Relaxed structures from a DFT study of an O vacancy near the interface of amorphous Al2O3 on amorphous In3GaZn2O8

They can include metastable forms and reference structures, such as a clean host or a free molecule. Learned potentials proposed many of the starting structures, and made any amorphous part.

A reaction's end (Al52Ga10H2In30O157Zn20, charge +2), relaxed in HSE06:
271
Lattice="11 0 0 0 11 0 0 0 26.1985" pbc="T T T"
O 0.297 10.03 0.236
O 7.523 9.463 0.306
O 5.392 7.109 0.357
In 8.21 3.514 0.454
In 2.537 3.726 0.733
Zn 6.946 0.241 0.841
Zn 3.601 0.327 0.784
O 9.182 5.181 1.004
Ga 5.686 5.284 1.042
In 3.409 7.447 1.125
O 1.286 7.692 1.138
In 9.383 9.083 1.116
O 6.021 3.214 1.158
O 3.833 5.209 1.438
In 0.062 5.993 1.449
O 9.165 2.228 1.717
Zn 0.036 2.359 1.66
O 3.26 9.65 1.748
O 3.288 2.015 1.93
Zn 1.325 9.717 1.975
O 1.002 3.945 2.293
O 5.842 0.139 2.43
O 9.471 7.463 2.405
O 0.86 0.758 2.6
O 8.849 10.498 2.592
Zn 8.437 5.729 2.734
O 6.498 5.755 2.692
In 5.348 2.127 2.791
O 3.92 7.261 3.151
Zn 4.129 5.188 3.445
Ga 2.34 1.517 3.497
Ga 10.307 0.053 3.556
Zn 8.877 2.707 3.557
O 0.575 6.483 3.613
O 0.239 9.412 3.641
In 4.25 9.443 3.593
O 7.159 1.962 3.95
O 9.425 4.503 4.014
Ga 10.207 7.712 4.122
O 4.747 3.523 4.174
O 6.135 8.936 4.173
In 7.248 10.705 4.164
O 3.536 0.345 4.296
In 0.643 4.421 4.335
Zn 2.316 7.093 4.313
O 10.048 1.488 4.618
In 6.425 6.924 4.596
O 2.663 5.263 4.842
O 1.776 2.577 4.887
O 8.536 7.147 4.993
O 2.941 8.695 5.228
Zn 1.179 9.469 5.396
In 6.317 2.899 5.615
O 8.846 10.181 5.568
O 6.85 5.015 5.666
O 10.834 8.087 5.899
O 6.353 0.492 5.994
Zn 4.333 0.524 6.054
In 8.953 4.997 6.056
In 3.119 3.889 6.229
O 0.094 4.856 6.298
O 5.166 6.963 6.275
In 9.153 1.054 6.482
Zn 1.17 1.58 6.52
O 4.531 2.409 6.605
O 8.121 2.962 6.738
In 8.88 8.419 6.827
O 1.172 10.651 6.865
Zn 0.369 6.574 7.083
In 3.884 8.274 7.128
Zn 5.849 5.482 7.306
O 10.608 2.004 7.502
O 9.339 6.435 7.637
O 4.314 10.309 7.616
O 2.134 2.812 7.738
O 1.783 7.774 7.862
O 7.181 8.762 7.966
In 6.44 10.771 8.004
O 4.166 4.724 8.082
Ga 0.933 9.476 8.224
O 8.36 0.561 8.39
In 4.011 2.553 8.697
In 7.779 2.776 8.831
O 10.183 9.171 8.808
O 5.955 1.715 8.917
O 6.82 4.829 8.911
In 0.377 3.002 9.089
Zn 8.631 5.599 9.238
O 4.366 8.05 9.222
O 9.44 3.842 9.678
Zn 2.286 7.533 9.808
In 6.549 8.151 9.849
O 1.838 9.668 9.829
In 3.964 10.131 9.853
O 3.276 1.099 10.012
In 4.827 5.218 10.046
In 9.268 0.076 10.174
O 6.074 10.172 10.209
Ga 10.145 8.052 10.332
O 10.857 1.328 10.368
O 1.836 3.733 10.352
O 8.493 7.198 10.407
O 0.532 6.922 10.601
Zn 1.506 0.44 10.654
O 4.63 3.275 10.704
Zn 5.974 1.712 10.924
O 7.973 1.683 10.874
O 3.217 6.333 11.05
O 5.989 6.543 11.137
Ga 2.992 2.746 11.527
O 9.795 9.491 11.533
In 9.245 2.991 11.8
In 1.453 5.318 11.771
O 3.737 9.559 12.01
Zn 7.832 6.417 12.13
O 2.103 1.29 12.317
O 10.864 4.034 12.342
In 4.463 7.515 12.293
O 7.937 4.545 12.572
O 5.343 1.24 12.673
O 6.227 8.552 12.747
Zn 5.564 10.356 12.698
O 2.886 4.077 12.807
O 10.024 1.463 13.307
Ga 9.92 8.931 13.299
Ga 0.84 1.464 13.588
O 8.687 7.516 13.589
O 0.653 8.443 13.701
In 2.482 9.552 13.654
Al 10.995 4.265 14.049
O 0.946 5.705 13.956
O 3.379 7.605 14.015
Ga 5.89 2.064 14.185
O 5.687 3.917 14.184
Al 7.538 4.192 14.242
Zn 3.836 4.448 14.331
O 7.692 2.43 14.516
O 1.342 0.008 14.615
In 7.163 8.611 14.579
O 0.953 2.94 14.69
O 6.403 10.529 14.652
O 9.419 9.936 14.809
O 9.473 4.574 14.871
Al 0.834 7.133 14.881
In 9.16 1.105 15.187
O 7.308 5.469 15.615
Al 9.085 6.018 15.821
O 10.289 7.306 15.804
Al 3.599 7.675 15.843
O 3.075 9.428 15.757
O 5.225 1.588 15.907
O 4 5.809 15.855
O 5.676 7.649 15.949
O 1.913 6.917 16.233
Al 6.175 0.121 16.267
O 3.011 3.561 16.263
Al 9.812 8.976 16.282
Al 1.827 10.568 16.307
Al 1.27 2.676 16.417
Al 5.655 5.878 16.404
O 8.123 8.457 16.609
O 10.419 2.123 16.651
Al 2.404 5.243 16.716
O 7.846 0.483 16.78
O 2.064 1.199 16.913
Al 4.51 2.856 16.946
O 0.297 9.737 16.977
O 5.674 4.179 17.138
O 0.735 4.308 17.119
O 5.539 9.872 17.334
Al 9.927 3.629 17.422
Al 7.38 4.57 17.449
O 9.082 5.205 17.421
Al 6.562 8.325 17.434
O 8.064 3.007 17.863
O 3.915 7.775 17.882
O 6.688 6.273 18.006
O 2.577 10.299 18.211
Al 7.915 1.305 18.33
Al 4.104 9.469 18.288
O 4.206 2.056 18.468
O 2.662 5.349 18.479
Al 2.571 1.169 18.74
Al 0.874 9.613 18.704
O 1.455 2.571 18.927
O 6.474 0.692 19.145
Al 1.28 4.363 19.11
Al 2.869 6.992 19.072
O 10.217 3.495 19.213
O 6.813 8.545 19.188
O 9.321 0.913 19.343
O 1.441 8.017 19.267
O 10.175 9.033 19.306
O 0.203 5.767 19.491
O 0.729 0.185 19.602
Al 10.898 1.845 19.571
Al 7.174 6.89 19.658
H 7.924 3.812 19.761
Al 10.76 7.441 19.925
Al 5.068 1.569 19.984
Al 9.707 5.015 19.996
O 8.862 6.571 19.953
O 4.535 9.576 20.013
H 7.779 4.404 20.212
Al 6.316 10.02 20.236
Al 9.475 10.361 20.23
O 3.331 0.947 20.439
O 3.591 6.694 20.688
O 6.078 6.14 20.859
O 5.909 2.901 21.008
O 1.852 4.287 20.955
O 7.936 10.192 20.991
O 0.367 1.903 21.325
O 5.586 0.413 21.38
Al 3.764 10.466 21.431
Al 0.883 0.19 21.491
O 2.024 9.851 21.551
Al 5.87 4.556 21.659
O 9.851 4.618 21.681
Al 2.864 5.488 21.739
O 0.088 7.423 21.656
Al 4.963 7.446 21.772
O 10.337 10.406 21.75
O 6.189 8.722 21.885
Al 1.306 3.085 22.136
Al 6.51 1.661 22.344
O 4.224 4.532 22.419
Al 1.658 8.208 22.423
Al 0.071 5.789 22.611
O 3.562 8.364 22.6
Al 7.525 9.6 22.601
O 8.146 2.33 22.73
O 1.836 6.354 22.847
O 7.131 4.828 22.921
O 2.644 2.335 23.069
Al 8.806 4.144 23.052
O 3.963 10.915 23.265
O 0.631 4.087 23.386
O 6.987 0.089 23.523
O 0.925 0.362 23.451
O 5.132 6.704 23.544
O 8.912 8.915 23.469
Al 10.389 10.016 23.454
Al 4.01 3.256 23.631
O 5.52 2.351 23.701
O 9.693 5.897 23.757
Al 2.572 0.736 23.872
O 0.675 8.799 23.877
Al 4.092 8.018 24.232
Al 8.566 1.57 24.299
Al 6.494 5.833 24.251
Al 5.383 10.867 24.337
Al 9.173 7.409 24.43
O 9.782 0.325 24.61
O 9.347 3.357 24.641
O 5.35 9.158 24.816
O 7.485 7.149 24.876
Al 0.081 3.79 25.023
O 2.763 7.998 25.34
Al 0.492 0.554 25.405
O 3.943 3.333 25.376
O 2.312 0.492 25.549
O 6.412 4.648 25.539
O 7.427 1.821 25.642
Al 5.659 2.591 25.622
Al 0.949 8.384 25.64
O 5.17 0.774 25.846
O 10.193 7.769 25.797
Al 6.489 8.263 25.841
O 0.465 2.275 25.89
O 0.989 4.915 26.015
